Relaxed structures from a DFT study of Re on Ir's site at the 1/2⟨110⟩ 60° dislocation in Ir (Fm-3m)

They can include metastable forms and reference structures, such as a clean host or a free molecule. Learned potentials proposed many of the starting structures, and made any amorphous part.

The defect in the dipole's cell (Ir629Re), relaxed in PBEsol with the first 426 atoms held:
630
Lattice="41.2196 0 -0.6772 1.2199 26.5685 0.7014 0 0 8.1259" pbc="T T T"
Ir 24.336 1.26 -0.314
Ir 26.027 3.374 -0.24
Ir 32.51 5.323 -0.163
Ir 27.737 5.492 -0.171
Ir 22.82 5.698 -0.175
Ir 40.429 3.069 -0.131
Ir 37.247 5.254 -0.142
Ir 34.148 7.5 -0.118
Ir 38.822 7.468 -0.115
Ir 29.502 7.641 -0.119
Ir 24.94 7.872 -0.109
Ir 20.484 8.04 -0.073
Ir 35.735 9.694 -0.085
Ir 40.367 9.702 -0.11
Ir 31.114 9.81 -0.072
Ir 26.536 10.019 -0.053
Ir 16.011 7.983 0.024
Ir 21.998 10.23 -0.01
Ir 28.119 12.183 -0.007
Ir 23.564 12.403 0.025
Ir 17.475 10.246 0.074
Ir 19.005 12.484 0.07
Ir 25.146 14.57 0.064
Ir 15.953 14.682 0.139
Ir 20.551 14.695 0.09
Ir 22.118 16.889 0.12
Ir 12.946 10.178 0.213
Ir 14.444 12.432 0.158
Ir 11.351 14.57 0.23
Ir 23.715 19.074 0.159
Ir 11.497 7.925 0.259
Ir 9.859 12.287 0.304
Ir 23.893 25.694 0.313
Ir 8.376 9.992 0.387
Ir 5.27 12.09 0.448
Ir 6.76 14.384 0.36
Ir 2.274 7.549 0.544
Ir 6.922 7.704 0.468
Ir 3.773 9.811 0.503
Ir 2.463 0.949 0.604
Ir 3.997 3.19 0.607
Ir 0.762 5.301 0.563
Ir 5.506 5.436 0.586
Ir 0.671 11.952 0.553
Ir 7.292 1.122 0.678
Ir 8.803 3.365 0.669
Ir 10.305 5.602 0.677
Ir 12.145 1.304 0.775
Ir 17.028 1.386 0.948
Ir 13.699 3.519 0.879
Ir 21.9 1.357 1.022
Ir 18.641 3.585 1.041
Ir 23.597 3.489 1.104
Ir 15.245 5.711 1.092
Ir 34.88 5.274 1.2
Ir 39.614 5.263 1.228
Ir 30.131 5.398 1.186
Ir 25.317 5.599 1.183
Ir 20.22 5.746 1.175
Ir 36.484 7.469 1.239
Ir 41.159 7.496 1.235
Ir 31.819 7.558 1.235
Ir 27.206 7.746 1.238
Ir 18.258 8.008 1.315
Ir 22.705 7.995 1.259
Ir 33.421 9.737 1.276
Ir 38.051 9.682 1.26
Ir 28.818 9.905 1.289
Ir 24.265 10.141 1.319
Ir 19.733 10.259 1.379
Ir 25.842 12.299 1.363
Ir 21.284 12.469 1.398
Ir 22.851 14.649 1.43
Ir 5.482 23.209 1.39
Ir 6.988 25.452 1.382
Ir 13.752 7.978 1.495
Ir 15.216 10.219 1.49
Ir 16.726 12.467 1.462
Ir 13.652 14.636 1.533
Ir 18.251 14.704 1.465
Ir 24.428 16.827 1.468
Ir 15.171 16.891 1.512
Ir 19.802 16.921 1.481
Ir 12.038 19.034 1.535
Ir 16.707 19.131 1.51
Ir 21.382 19.122 1.511
Ir 8.789 21.141 1.481
Ir 13.537 21.285 1.504
Ir 18.272 21.353 1.531
Ir 10.291 23.387 1.456
Ir 15.081 23.522 1.514
Ir 11.82 25.629 1.454
Ir 12.154 12.372 1.579
Ir 9.054 14.484 1.645
Ir 10.546 16.768 1.584
Ir 7.398 18.868 1.626
Ir 23.007 21.306 1.554
Ir 24.653 23.467 1.613
Ir 19.867 23.557 1.579
Ir 16.652 25.742 1.564
Ir 21.483 25.749 1.647
Ir 9.222 7.81 1.74
Ir 10.664 10.097 1.656
Ir 7.565 12.187 1.735
Ir 5.95 16.577 1.71
Ir 6.079 9.893 1.807
Ir 4.466 14.286 1.794
Ir 1.602 3.119 1.934
Ir 3.131 5.362 1.928
Ir 4.603 7.618 1.871
Ir 1.461 9.747 1.895
Ir 2.972 12.011 1.86
Ir 4.875 1.031 1.997
Ir 6.399 3.274 1.99
Ir 7.892 5.521 1.958
Ir 9.719 1.218 2.072
Ir 11.224 3.461 2.081
Ir 14.583 1.353 2.225
Ir 19.468 1.397 2.347
Ir 16.165 3.555 2.34
Ir 12.782 5.647 2.277
Ir 24.336 1.26 2.395
Ir 21.138 3.581 2.435
Ir 26.027 3.374 2.469
Ir 32.51 5.323 2.546
Ir 27.737 5.492 2.538
Ir 17.706 5.741 2.507
Ir 22.82 5.698 2.534
Ir 40.429 3.069 2.577
Ir 37.247 5.254 2.567
Ir 34.148 7.5 2.59
Ir 38.822 7.468 2.594
Ir 29.502 7.641 2.589
Ir 24.94 7.872 2.6
Ir 20.484 8.04 2.636
Ir 35.735 9.694 2.624
Ir 40.367 9.702 2.598
Ir 31.114 9.81 2.636
Ir 16.011 7.983 2.732
Ir 26.536 10.019 2.656
Ir 21.998 10.23 2.698
Ir 28.119 12.183 2.702
Ir 23.564 12.403 2.733
Ir 4.559 25.355 2.693
Ir 17.475 10.246 2.783
Ir 19.005 12.484 2.778
Ir 25.146 14.57 2.772
Ir 15.953 14.682 2.848
Ir 20.551 14.695 2.799
Ir 17.486 16.921 2.847
Ir 22.118 16.889 2.828
Ir 6.395 21.055 2.807
Ir 11.166 21.22 2.848
Ir 7.888 23.301 2.78
Ir 12.688 23.464 2.837
Ir 9.407 25.544 2.772
Ir 12.946 10.178 2.922
Ir 14.444 12.432 2.867
Ir 11.351 14.57 2.938
Ir 12.857 16.839 2.896
Ir 9.711 18.96 2.923
Ir 14.371 19.093 2.871
Ir 19.045 19.142 2.863
Ir 23.715 19.074 2.867
Ir 15.905 21.333 2.87
Ir 20.639 21.343 2.898
Ir 17.475 23.554 2.904
Ir 14.233 25.7 2.857
Ir 11.497 7.925 2.968
Ir 9.859 12.287 3.013
Ir 8.244 16.68 2.993
Ir 22.258 23.529 2.953
Ir 23.893 25.694 3.022
Ir 19.07 25.762 2.969
Ir 8.376 9.992 3.096
Ir 6.76 14.384 3.069
Ir 5.106 18.754 3.079
Ir 6.922 7.704 3.177
Ir 3.773 9.811 3.212
Ir 5.27 12.09 3.156
Ir 2.463 0.949 3.312
Ir 3.997 3.19 3.316
Ir 0.762 5.301 3.272
Ir 5.506 5.436 3.295
Ir 2.274 7.549 3.253
Ir 0.671 11.952 3.262
Ir 7.292 1.122 3.386
Ir 8.803 3.365 3.377
Ir 10.305 5.602 3.386
Ir 12.145 1.304 3.484
Ir 13.699 3.519 3.587
Ir 17.028 1.386 3.657
Ir 21.9 1.357 3.731
Ir 18.641 3.585 3.749
Ir 23.597 3.489 3.813
Ir 15.245 5.711 3.801
Ir 34.88 5.274 3.908
Ir 39.614 5.263 3.937
Ir 30.131 5.398 3.894
Ir 25.317 5.599 3.892
Ir 20.22 5.746 3.883
Ir 36.484 7.469 3.947
Ir 41.159 7.496 3.944
Ir 31.819 7.558 3.943
Ir 27.206 7.746 3.947
Ir 18.258 8.008 4.023
Ir 22.705 7.995 3.968
Ir 33.421 9.737 3.985
Ir 38.051 9.682 3.968
Ir 28.818 9.905 3.998
Ir 24.265 10.141 4.028
Ir 19.733 10.259 4.088
Ir 25.842 12.299 4.071
Ir 21.284 12.469 4.106
Ir 22.851 14.649 4.139
Ir 5.482 23.209 4.098
Ir 6.988 25.452 4.091
Ir 13.752 7.978 4.203
Ir 15.216 10.219 4.199
Ir 16.726 12.467 4.17
Ir 13.652 14.636 4.241
Ir 18.251 14.704 4.174
Ir 24.428 16.827 4.177
Ir 15.171 16.891 4.221
Ir 19.802 16.921 4.19
Ir 12.038 19.034 4.244
Ir 16.707 19.132 4.218
Ir 21.382 19.122 4.219
Ir 8.789 21.141 4.19
Ir 13.537 21.285 4.213
Ir 18.272 21.353 4.239
Ir 10.291 23.387 4.164
Ir 15.081 23.522 4.222
Ir 11.82 25.629 4.163
Ir 12.154 12.372 4.288
Ir 10.546 16.768 4.292
Ir 7.398 18.868 4.335
Ir 23.007 21.306 4.263
Ir 24.653 23.467 4.322
Ir 19.867 23.557 4.287
Ir 16.652 25.742 4.273
Ir 9.222 7.81 4.449
Ir 10.664 10.097 4.365
Ir 7.565 12.187 4.444
Ir 9.054 14.484 4.353
Ir 5.95 16.577 4.419
Ir 21.483 25.749 4.355
Ir 6.079 9.893 4.516
Ir 4.466 14.286 4.503
Ir 1.602 3.119 4.642
Ir 3.131 5.362 4.637
Ir 4.603 7.618 4.579
Ir 1.461 9.747 4.604
Ir 2.972 12.011 4.569
Ir 4.875 1.031 4.705
Ir 6.399 3.274 4.699
Ir 7.892 5.521 4.667
Ir 9.719 1.218 4.78
Ir 11.224 3.461 4.79
Ir 14.583 1.353 4.933
Ir 16.165 3.555 5.048
Ir 12.782 5.647 4.985
Ir 24.336 1.26 5.103
Ir 19.468 1.397 5.056
Ir 21.138 3.581 5.144
Ir 26.027 3.374 5.178
Ir 27.737 5.492 5.246
Ir 17.706 5.741 5.216
Ir 22.82 5.698 5.243
Ir 40.429 3.069 5.286
Ir 32.51 5.323 5.254
Ir 37.247 5.254 5.275
Ir 34.148 7.5 5.299
Ir 38.822 7.468 5.302
Ir 29.502 7.641 5.298
Ir 24.94 7.872 5.308
Ir 20.484 8.04 5.344
Ir 35.735 9.694 5.333
Ir 40.367 9.702 5.307
Ir 31.114 9.81 5.345
Ir 16.011 7.983 5.441
Ir 26.536 10.019 5.365
Ir 21.998 10.23 5.407
Ir 28.119 12.183 5.411
Ir 23.564 12.403 5.442
Ir 4.559 25.355 5.402
Ir 17.475 10.246 5.492
Ir 19.005 12.484 5.487
Ir 25.146 14.57 5.481
Ir 20.551 14.695 5.508
Ir 22.118 16.889 5.537
Ir 6.395 21.055 5.516
Ir 7.888 23.301 5.489
Ir 12.688 23.464 5.546
Ir 9.407 25.544 5.481
Ir 12.946 10.178 5.63
Ir 14.444 12.432 5.576
Ir 11.351 14.57 5.647
Ir 15.953 14.682 5.556
Ir 12.857 16.839 5.605
Ir 17.486 16.921 5.556
Ir 9.711 18.96 5.631
Ir 14.371 19.093 5.58
Ir 19.045 19.142 5.572
Ir 23.715 19.074 5.576
Ir 11.166 21.22 5.557
Ir 15.905 21.333 5.579
Ir 20.639 21.343 5.607
Ir 17.475 23.554 5.613
Ir 14.233 25.7 5.565
Ir 11.497 7.925 5.676
Ir 9.859 12.287 5.722
Ir 8.244 16.68 5.702
Ir 22.258 23.529 5.662
Ir 23.893 25.694 5.73
Ir 19.07 25.762 5.678
Ir 8.376 9.992 5.804
Ir 6.76 14.384 5.778
Ir 5.106 18.754 5.788
Ir 6.922 7.704 5.885
Ir 3.773 9.811 5.921
Ir 5.27 12.09 5.865
Ir 2.463 0.949 6.021
Ir 3.997 3.19 6.024
Ir 0.762 5.301 5.981
Ir 5.506 5.436 6.003
Ir 2.274 7.549 5.961
Ir 0.671 11.952 5.971
Ir 7.292 1.122 6.095
Ir 8.803 3.365 6.086
Ir 10.305 5.602 6.094
Ir 12.145 1.304 6.192
Ir 13.699 3.519 6.296
Ir 17.028 1.386 6.366
Ir 21.9 1.357 6.439
Ir 23.597 3.489 6.521
Ir 18.641 3.585 6.458
Ir 15.245 5.711 6.509
Ir 34.88 5.274 6.617
Ir 39.614 5.263 6.645
Ir 30.131 5.398 6.603
Ir 25.317 5.599 6.6
Ir 20.22 5.746 6.592
Ir 36.484 7.469 6.656
Ir 41.159 7.496 6.652
Ir 31.819 7.558 6.652
Ir 27.206 7.746 6.655
Ir 18.258 8.008 6.732
Ir 22.705 7.995 6.677
Ir 33.421 9.737 6.694
Ir 38.051 9.682 6.677
Ir 28.818 9.905 6.707
Ir 24.265 10.141 6.737
Ir 19.733 10.259 6.796
Ir 25.842 12.299 6.78
Ir 21.284 12.469 6.815
Ir 22.851 14.649 6.848
Ir 5.482 23.209 6.807
Ir 6.988 25.452 6.799
Ir 13.752 7.978 6.912
Ir 15.216 10.219 6.908
Ir 16.726 12.467 6.879
Ir 18.251 14.704 6.882
Ir 24.428 16.827 6.886
Ir 15.171 16.891 6.929
Ir 19.802 16.921 6.899
Ir 16.707 19.132 6.927
Ir 21.382 19.122 6.928
Ir 8.789 21.141 6.899
Ir 13.537 21.285 6.922
Ir 18.272 21.353 6.948
Ir 10.291 23.387 6.873
Ir 15.081 23.522 6.931
Ir 11.82 25.629 6.871
Ir 12.154 12.372 6.997
Ir 13.652 14.636 6.95
Ir 10.546 16.768 7.001
Ir 7.398 18.868 7.043
Ir 12.038 19.034 6.952
Ir 23.007 21.306 6.971
Ir 24.653 23.467 7.03
Ir 19.867 23.557 6.996
Ir 16.652 25.742 6.982
Ir 10.664 10.097 7.074
Ir 9.054 14.484 7.062
Ir 5.95 16.577 7.128
Ir 21.483 25.749 7.064
Ir 9.222 7.81 7.158
Ir 6.079 9.893 7.224
Ir 7.565 12.187 7.153
Ir 4.466 14.286 7.211
Ir 3.131 5.362 7.346
Ir 4.603 7.618 7.288
Ir 1.461 9.747 7.313
Ir 2.972 12.011 7.277
Ir 4.875 1.031 7.414
Ir 1.602 3.119 7.351
Ir 6.399 3.274 7.407
Ir 7.892 5.521 7.376
Ir 9.719 1.218 7.489
Ir 11.224 3.461 7.498
Ir 14.583 1.353 7.642
Ir 12.782 5.647 7.694
Ir 19.468 1.397 7.765
Ir 16.165 3.555 7.757
Ir 21.138 3.581 7.852
Ir 17.706 5.741 7.925
Ir 4.559 25.355 8.11
Ir 6.395 21.055 8.225
Ir 7.888 23.301 8.198
Ir 9.407 25.544 8.19
Ir 12.857 16.839 8.313
Ir 17.486 16.921 8.265
Ir 9.711 18.96 8.34
Ir 14.371 19.093 8.289
Ir 19.045 19.142 8.28
Ir 11.166 21.22 8.266
Ir 15.905 21.333 8.287
Ir 20.639 21.343 8.316
Ir 12.688 23.464 8.254
Ir 17.475 23.554 8.321
Ir 14.233 25.7 8.274
Ir 8.244 16.68 8.411
Ir 22.258 23.529 8.371
Ir 19.07 25.762 8.387
Ir 5.106 18.754 8.497
Ir 34.023 0.873 -0.261
Ir 29.193 1.037 -0.292
Ir 38.855 0.859 -0.188
Ir 35.644 3.057 -0.193
Ir 30.855 3.169 -0.223
Ir 37.292 11.903 -0.064
Ir 38.822 14.136 -0.054
Ir 40.335 16.383 -0.075
Ir 41.8 18.628 -0.055
Ir 32.693 11.983 -0.032
Ir 34.264 14.158 0.003
Ir 29.707 14.348 0.036
Ir 35.818 16.358 0.026
Ir 31.284 16.504 0.081
Ir 26.726 16.74 0.108
Ir 32.852 18.641 0.142
Ir 37.286 18.618 0.099
Ir 28.339 18.901 0.158
Re 35.289 20.856 0.216
Ir 30.198 21.044 0.211
Ir 25.382 21.24 0.206
Ir 40.235 20.884 0.273
Ir 36.801 23.003 0.33
Ir 31.908 23.149 0.286
Ir 27.058 23.378 0.269
Ir 28.735 25.495 0.338
Ir 3.663 16.477 0.445
Ir 38.491 25.233 0.433
Ir 33.605 25.274 0.367
Ir 2.171 14.211 0.516
Ir 41.778 23.071 0.469
Ir 36.433 0.848 1.122
Ir 31.611 0.941 1.073
Ir 26.767 1.149 1.052
Ir 33.252 3.098 1.143
Ir 28.448 3.263 1.122
Ir 38.035 3.05 1.188
Ir 34.992 11.924 1.308
Ir 39.59 11.915 1.265
Ir 30.4 12.072 1.334
Ir 36.544 14.127 1.332
Ir 41.102 14.162 1.254
Ir 38.075 16.365 1.335
Ir 3.975 20.986 1.342
Ir 2.131 25.278 1.272
Ir 31.983 14.234 1.375
Ir 27.43 14.465 1.405
Ir 33.554 16.399 1.412
Ir 39.537 18.627 1.401
Ir 29.011 16.63 1.451
Ir 35.063 18.588 1.49
Ir 30.612 18.782 1.508
Ir 26.035 19 1.513
Ir 32.695 20.936 1.564
Ir 37.745 20.867 1.581
Ir 27.774 21.151 1.562
Ir 34.367 23.028 1.642
Ir 29.48 23.269 1.629
Ir 39.316 23.035 1.739
Ir 36.034 25.221 1.743
Ir 31.169 25.379 1.703
Ir 26.31 25.604 1.682
Ir 40.91 25.239 1.849
Ir 0.051 0.888 1.906
Ir 1.383 16.411 1.885
Ir 2.837 18.653 1.85
Ir 34.022 0.875 2.447
Ir 29.191 1.038 2.416
Ir 1.485 20.937 2.429
Ir 38.851 0.856 2.52
Ir 35.644 3.059 2.516
Ir 30.856 3.166 2.487
Ir 37.291 11.904 2.645
Ir 40.337 16.381 2.633
Ir 32.692 11.981 2.676
Ir 38.822 14.136 2.654
Ir 34.263 14.154 2.712
Ir 29.708 14.349 2.745
Ir 35.821 16.342 2.738
Ir 41.801 18.625 2.65
Ir 3.05 23.117 2.665
Ir 31.284 16.505 2.79
Ir 26.726 16.74 2.816
Ir 37.298 18.582 2.805
Ir 32.849 18.641 2.852
Ir 28.336 18.901 2.866
Ir 35.254 20.87 2.897
Ir 30.168 21.045 2.924
Ir 25.385 21.241 2.915
Ir 40.267 20.884 2.99
Ir 31.911 23.148 2.993
Ir 27.059 23.379 2.977
Ir 28.736 25.495 3.046
Ir 36.846 23.026 3.054
Ir 38.468 25.216 3.136
Ir 33.595 25.288 3.081
Ir 2.171 14.211 3.224
Ir 3.663 16.477 3.153
Ir 41.794 23.075 3.181
Ir 36.434 0.848 3.829
Ir 31.61 0.941 3.784
Ir 26.768 1.148 3.761
Ir 28.447 3.264 3.831
Ir 38.035 3.049 3.896
Ir 33.252 3.098 3.852
Ir 34.991 11.923 4.017
Ir 39.59 11.917 3.974
Ir 30.4 12.072 4.043
Ir 36.545 14.122 4.042
Ir 41.102 14.162 3.963
Ir 38.081 16.359 4.046
Ir 2.136 25.281 3.981
Ir 31.984 14.235 4.084
Ir 27.43 14.465 4.114
Ir 33.554 16.401 4.121
Ir 39.542 18.625 4.109
Ir 3.971 20.985 4.05
Ir 29.011 16.63 4.16
Ir 35.074 18.584 4.192
Ir 30.612 18.784 4.217
Ir 26.033 18.999 4.222
Ir 32.648 20.931 4.277
Ir 37.792 20.86 4.292
Ir 27.768 21.151 4.273
Ir 29.475 23.272 4.339
Ir 34.347 23.045 4.362
Ir 39.326 23.042 4.449
Ir 31.166 25.377 4.412
Ir 26.311 25.603 4.391
Ir 36.025 25.221 4.45
Ir 0.051 0.888 4.614
Ir 1.384 16.41 4.594
Ir 2.838 18.652 4.559
Ir 40.915 25.243 4.556
Ir 29.192 1.038 5.126
Ir 1.5 20.937 5.144
Ir 34.022 0.874 5.157
Ir 38.852 0.857 5.228
Ir 35.644 3.058 5.224
Ir 30.856 3.167 5.193
Ir 40.338 16.381 5.343
Ir 37.291 11.904 5.353
Ir 32.692 11.981 5.385
Ir 38.823 14.135 5.364
Ir 34.263 14.155 5.42
Ir 35.821 16.346 5.437
Ir 41.802 18.625 5.361
Ir 3.049 23.12 5.374
Ir 29.708 14.349 5.453
Ir 31.284 16.505 5.498
Ir 26.726 16.74 5.525
Ir 37.298 18.585 5.509
Ir 32.851 18.641 5.559
Ir 28.336 18.901 5.576
Ir 30.167 21.043 5.624
Ir 25.385 21.24 5.623
Ir 35.256 20.886 5.667
Ir 40.265 20.883 5.682
Ir 36.851 23.035 5.743
Ir 31.909 23.145 5.704
Ir 27.059 23.379 5.687
Ir 38.471 25.22 5.848
Ir 33.592 25.287 5.779
Ir 28.736 25.495 5.756
Ir 2.171 14.211 5.933
Ir 3.663 16.477 5.862
Ir 41.786 23.077 5.888
Ir 36.433 0.848 6.538
Ir 31.611 0.94 6.495
Ir 26.767 1.149 6.47
Ir 28.448 3.263 6.54
Ir 38.035 3.05 6.605
Ir 33.252 3.098 6.561
Ir 34.992 11.924 6.726
Ir 39.59 11.914 6.683
Ir 41.102 14.162 6.672
Ir 2.135 25.281 6.69
Ir 30.4 12.071 6.751
Ir 36.544 14.127 6.752
Ir 31.983 14.235 6.792
Ir 27.43 14.466 6.823
Ir 33.554 16.399 6.831
Ir 38.077 16.364 6.755
Ir 39.536 18.635 6.823
Ir 3.966 20.986 6.757
Ir 29.011 16.63 6.868
Ir 35.068 18.582 6.889
Ir 30.613 18.783 6.925
Ir 26.035 19 6.931
Ir 32.699 20.938 6.989
Ir 37.744 20.878 7.006
Ir 27.773 21.151 6.984
Ir 29.479 23.268 7.049
Ir 34.374 23.029 7.089
Ir 31.169 25.379 7.121
Ir 26.311 25.604 7.099
Ir 39.317 23.042 7.159
Ir 36.037 25.224 7.161
Ir 0.052 0.889 7.322
Ir 1.383 16.411 7.304
Ir 2.837 18.653 7.269
Ir 40.913 25.242 7.265
Ir 1.479 20.938 7.848
Ir 3.046 23.116 8.084
